Relaxed structures from a DFT study of the etch step (*Ge)(*Si)SiCl2 → the surface without it + SiCl2(g) (SiCl2 leaving; once the site has reacted with 1 HCl) on Si0.5Ge0.5(100)-(2×1), with one Cl on each dimer atom

They can include metastable forms and reference structures, such as a clean host or a free molecule. Learned potentials proposed many of the starting structures, and made any amorphous part.

A slab (Cl9Ge28H17Si28), relaxed in r2SCAN+rVV10 with the first 32 atoms held:
82
Lattice="11.0667 0 0 0 11.0667 0 0 0 25" pbc="T T F"
H 3.596 0.844 6.008
H 9.13 0.837 6.005
H 4.705 1.918 6.013
H 10.255 1.961 6.027
H 0.814 3.578 6.035
H 6.37 3.603 6.013
H 1.926 4.693 6.019
H 7.489 4.716 6.039
H 9.122 6.337 6.039
H 3.593 6.367 6
H 4.722 7.495 6.027
H 10.248 7.492 6.04
H 0.82 9.111 6.042
H 6.348 9.117 6.04
H 1.931 10.231 6.012
H 7.464 10.232 6.009
Ge 2.767 0 6.954
Ge 8.3 0 6.954
Si 0 2.767 6.954
Ge 5.533 2.767 6.954
Ge 2.767 5.533 6.954
Si 8.3 5.533 6.954
Si 0 8.3 6.954
Si 5.533 8.3 6.954
Si 1.383 1.383 8.337
Ge 6.917 1.383 8.337
Si 4.15 4.15 8.337
Ge 9.683 4.15 8.337
Si 1.383 6.917 8.337
Si 6.917 6.917 8.337
Ge 4.15 9.683 8.337
Ge 9.683 9.683 8.337
Si 2.738 2.809 9.664
Si 0.041 5.523 9.696
Ge 5.535 5.534 9.728
Ge 2.757 8.276 9.742
Si 8.257 8.287 9.677
Si 5.535 11.057 9.707
Ge 0.005 0.04 9.753
Ge 8.329 2.745 9.779
Ge 4.128 1.406 11.008
Ge 9.644 6.886 11.006
Si 1.399 4.16 11.095
Si 6.939 4.162 11.074
Ge 6.867 9.628 11.12
Si 1.403 9.701 11.059
Si 9.716 1.399 11.203
Ge 4.162 6.919 11.231
Ge 5.556 2.794 12.418
Si 8.269 5.52 12.414
Ge 11.055 8.312 12.361
Si 2.775 11.065 12.37
Si 0.084 2.789 12.493
Ge 8.314 11.003 12.526
Ge 2.736 5.497 12.636
Si 5.525 8.304 12.66
Si 1.44 1.337 13.777
Ge 9.762 4.235 13.812
Si 9.734 9.624 13.841
Ge 6.825 1.293 13.868
Si 6.972 6.842 13.891
Si 4.056 9.766 13.876
Ge 4.235 4.1 14.002
Ge 1.298 7.008 13.958
Ge 8.085 2.986 15.023
H 6.984 4.102 15.003
Si 0.369 10.718 14.992
Si 4.998 0.425 15.143
Ge 3.26 2.172 15.131
Ge 8.819 7.791 15.099
Ge 2.108 9.024 15.109
Si 10.559 6.049 15.165
Si 5.609 5.555 15.35
Cl 4.236 6.995 15.937
Cl 10.89 0.217 16.876
Cl 8.513 2.589 17.085
Cl 11.002 5.524 17.089
Cl 8.255 8.341 17.112
Cl 5.51 10.985 17.055
Cl 2.69 2.656 17.159
Cl 6.215 5.013 17.237
Cl 2.278 8.91 17.276

A slab (Cl7Ge28H17Si27), relaxed in r2SCAN+rVV10 with the first 32 atoms held:
79
Lattice="11.0667 0 0 0 11.0667 0 0 0 27.5" pbc="T T F"
H 3.596 0.844 6.008
H 9.13 0.837 6.006
H 4.704 1.918 6.013
H 10.255 1.961 6.027
H 0.814 3.578 6.035
H 6.37 3.603 6.013
H 1.926 4.693 6.019
H 7.489 4.716 6.039
H 9.122 6.337 6.039
H 3.593 6.368 6
H 4.722 7.494 6.027
H 10.248 7.492 6.04
H 0.82 9.111 6.042
H 6.348 9.117 6.04
H 1.931 10.231 6.012
H 7.464 10.232 6.009
Ge 2.767 0 6.954
Ge 8.3 0 6.954
Si 0 2.767 6.954
Ge 5.533 2.767 6.954
Ge 2.767 5.533 6.954
Si 8.3 5.533 6.954
Si 0 8.3 6.954
Si 5.533 8.3 6.954
Si 1.383 1.383 8.337
Ge 6.917 1.383 8.337
Si 4.15 4.15 8.337
Ge 9.683 4.15 8.337
Si 1.383 6.917 8.337
Si 6.917 6.917 8.337
Ge 4.15 9.683 8.337
Ge 9.683 9.683 8.337
Si 2.734 2.802 9.667
Si 0.042 5.513 9.72
Ge 5.525 5.543 9.71
Ge 2.725 8.307 9.727
Si 8.264 8.291 9.679
Si 5.545 11.054 9.73
Ge 0.005 0.04 9.755
Ge 8.353 2.72 9.764
Ge 4.119 1.41 11.022
Si 6.951 4.144 10.998
Ge 9.633 6.894 11.022
Si 1.386 4.11 11.123
Si 1.383 9.715 11.09
Si 9.731 1.383 11.22
Ge 4.126 6.951 11.173
Ge 6.925 9.645 11.154
Si 2.763 0.018 12.404
Ge 5.57 2.844 12.382
Si 8.211 5.501 12.382
Ge 11.025 8.327 12.4
Si 0.062 2.744 12.569
Ge 2.759 5.49 12.582
Si 5.526 8.284 12.606
Ge 8.362 11.024 12.616
Ge 9.656 4.205 13.814
Si 6.707 6.617 13.829
Si 4.13 9.783 13.829
Si 1.486 1.345 13.902
Ge 6.856 1.404 13.872
Ge 4.514 4.415 13.935
Ge 1.278 6.928 13.902
Si 9.731 9.578 13.975
Ge 2.308 8.812 15.038
Si 5.044 0.487 15.106
Ge 3.426 2.372 15.104
Si 10.503 6.004 15.126
Ge 8.633 7.634 15.085
Ge 8.087 2.995 15.215
Si 0.554 10.538 15.156
H 7.177 3.965 15.98
Cl 9.196 1.909 16.713
Cl 2.929 8.237 17.034
Cl 5.543 11.063 17.032
Cl 10.928 5.477 17.059
Cl 8.186 8.179 17.132
Cl 2.816 2.724 17.153
Cl 0.373 10.749 17.186

A slab (Cl7Ge28H17Si27), relaxed in r2SCAN+rVV10 with the first 32 atoms held:
79
Lattice="11.0667 0 0 0 11.0667 0 0 0 27.5" pbc="T T F"
H 3.596 0.844 6.008
H 9.13 0.837 6.005
H 4.705 1.918 6.013
H 10.255 1.961 6.027
H 0.814 3.578 6.035
H 6.37 3.603 6.013
H 1.926 4.693 6.019
H 7.489 4.716 6.039
H 9.122 6.337 6.039
H 3.593 6.367 6
H 4.722 7.495 6.027
H 10.248 7.492 6.04
H 0.82 9.111 6.042
H 6.348 9.117 6.04
H 1.931 10.231 6.012
H 7.464 10.232 6.009
Ge 2.767 0 6.954
Ge 8.3 0 6.954
Si 0 2.767 6.954
Ge 5.533 2.767 6.954
Ge 2.767 5.533 6.954
Si 8.3 5.533 6.954
Si 0 8.3 6.954
Si 5.533 8.3 6.954
Si 1.383 1.383 8.337
Ge 6.917 1.383 8.337
Si 4.15 4.15 8.337
Ge 9.683 4.15 8.337
Si 1.383 6.917 8.337
Si 6.917 6.917 8.337
Ge 4.15 9.683 8.337
Ge 9.683 9.683 8.337
Si 2.734 2.801 9.665
Si 0.043 5.513 9.72
Ge 5.525 5.543 9.709
Ge 2.727 8.307 9.728
Si 8.262 8.292 9.678
Si 5.547 11.053 9.731
Ge 0.005 0.04 9.756
Ge 8.354 2.72 9.764
Ge 4.118 1.409 11.019
Si 6.949 4.144 10.995
Ge 9.634 6.895 11.019
Si 1.388 4.108 11.123
Si 1.384 9.715 11.089
Si 9.732 1.382 11.221
Ge 4.127 6.95 11.174
Ge 6.926 9.644 11.156
Si 2.762 0.019 12.403
Ge 5.566 2.845 12.376
Si 8.209 5.504 12.374
Ge 11.024 8.328 12.397
Si 0.063 2.744 12.568
Ge 2.762 5.488 12.581
Si 5.528 8.283 12.607
Ge 8.362 11.027 12.618
Ge 9.654 4.21 13.801
Si 6.709 6.614 13.825
Si 4.13 9.782 13.822
Si 1.485 1.341 13.903
Ge 6.85 1.408 13.865
Ge 4.517 4.412 13.936
Ge 1.279 6.927 13.895
Si 9.733 9.58 13.978
Ge 2.314 8.806 15.032
Si 5.043 0.485 15.099
Ge 3.426 2.368 15.102
Si 10.505 6.003 15.117
Ge 8.636 7.631 15.079
Ge 8.099 2.986 15.202
Si 0.561 10.532 15.16
H 7.214 3.932 16.026
Cl 9.259 1.855 16.63
Cl 10.936 5.457 17.043
Cl 2.953 8.211 17.016
Cl 5.557 11.058 17.02
Cl 8.183 8.171 17.127
Cl 2.819 2.72 17.151
Cl 0.402 10.726 17.195

A slab (Cl7Ge28H17Si27), relaxed in r2SCAN+rVV10 with the first 32 atoms held:
79
Lattice="11.0667 0 0 0 11.0667 0 0 0 27.5" pbc="T T F"
H 3.596 0.844 6.008
H 9.13 0.837 6.005
H 4.705 1.918 6.013
H 10.255 1.961 6.027
H 0.814 3.578 6.035
H 6.37 3.603 6.013
H 1.926 4.693 6.019
H 7.489 4.716 6.039
H 9.122 6.337 6.039
H 3.593 6.367 6
H 4.722 7.495 6.027
H 10.248 7.492 6.04
H 0.82 9.111 6.042
H 6.348 9.117 6.04
H 1.931 10.231 6.012
H 7.464 10.232 6.009
Ge 2.767 0 6.954
Ge 8.3 0 6.954
Si 0 2.767 6.954
Ge 5.533 2.767 6.954
Ge 2.767 5.533 6.954
Si 8.3 5.533 6.954
Si 0 8.3 6.954
Si 5.533 8.3 6.954
Si 1.383 1.383 8.337
Ge 6.917 1.383 8.337
Si 4.15 4.15 8.337
Ge 9.683 4.15 8.337
Si 1.383 6.917 8.337
Si 6.917 6.917 8.337
Ge 4.15 9.683 8.337
Ge 9.683 9.683 8.337
Si 2.734 2.801 9.665
Si 0.043 5.514 9.72
Ge 5.525 5.543 9.71
Ge 2.726 8.307 9.727
Si 8.262 8.292 9.678
Si 5.546 11.053 9.731
Ge 0.005 0.041 9.755
Ge 8.354 2.72 9.764
Ge 4.118 1.409 11.02
Si 6.949 4.144 10.995
Ge 9.634 6.895 11.02
Si 1.388 4.108 11.122
Si 1.384 9.716 11.088
Si 9.731 1.383 11.221
Ge 4.126 6.95 11.173
Ge 6.925 9.644 11.156
Si 2.762 0.019 12.402
Ge 5.569 2.843 12.378
Si 8.21 5.501 12.376
Ge 11.025 8.328 12.397
Si 0.064 2.745 12.567
Ge 2.76 5.489 12.581
Si 5.525 8.285 12.607
Ge 8.362 11.026 12.616
Ge 9.656 4.208 13.805
Si 6.71 6.617 13.823
Si 4.128 9.784 13.825
Si 1.487 1.345 13.9
Ge 6.853 1.406 13.868
Ge 4.515 4.412 13.934
Ge 1.279 6.929 13.897
Si 9.732 9.58 13.974
Ge 2.309 8.811 15.036
Si 5.044 0.486 15.1
Ge 3.428 2.37 15.101
Si 10.506 6.003 15.119
Ge 8.637 7.631 15.08
Ge 8.093 2.992 15.206
Si 0.557 10.537 15.156
H 7.193 3.952 15.995
Cl 9.226 1.888 16.674
Cl 10.935 5.467 17.048
Cl 2.942 8.221 17.023
Cl 5.549 11.061 17.024
Cl 2.819 2.724 17.15
Cl 8.185 8.173 17.128
Cl 0.383 10.743 17.188
